In4TiVF2Cl8 (I4/mmm)

In4TiVF2Cl8 was derived from Tl2TiFCl4 (P4/mmm; itself a constructed crystal) by replacing Tl by In, then replacing 50% of the Ti by V in an ordered pattern.

Structure relaxed by PBEsol in the program VASP. Also run on that structure: the hybrid HSE06 (VASP). Relaxed separately: the machine-learned potential MACE-MPA-0.

Computing times, on virtual CPUs of a shared AMD EPYC server
Method | k-points | One run
PBEsol (VASP) | 5×5×5 | 7.5 min on 16 CPUs
HSE06 (VASP) | 3×3×3 | 72 min on 16 CPUs
MACE-MPA-0 | n/a | under 1 s on 1 CPU
One run is the wall time to compute the 16-atom cell from scratch, at fixed geometry with those k-points, plus any analysis of its bands, orbitals and charges, which differs between methods.

The spins were started parallel, and another order may lie lower.

{"space_group": "I4/mmm (No. 139)", "abc_angstrom": [10.208, 10.208, 7.776], "angles": [90, 90, 90], "sites": [["F", "4e", 0, 0, 0.2548], ["Cl", "8i", 0, 0.2336, 0], ["Cl", "8j", 0, 0.2334, 0.5], ["V", "2a", 0, 0, 0], ["Ti", "2b", 0, 0, 0.5], ["In", "8f", 0.25, 0.25, 0.25]]}

Property | Method and value
Band gap (eV) | PBEsol gives 0.00, HSE06 gives 0.62
Formation energy (eV/atom) | PBEsol gives −1.435
Spin moment per atom (μB) | PBEsol gives 0.19, HSE06 gives 0.19
Volume per atom (Å³) | PBEsol gives 25.32, MACE-MPA-0 gives 27.69
Bulk modulus (GPa) | MACE-MPA-0 gives 17

It has no band gap in PBEsol. PBEsol+DMFT in the program w2dynamics has no result, as it moved more charge than its fixed density allows.

At 0 K, MACE-MPA-0 finds it unstable, with imaginary vibration at the zone centre (down to 31i cm⁻¹). Its PBEsol energy of mixing from In2TiFCl4 and In2VFCl4 in the P4/mmm structure is −13 meV/atom.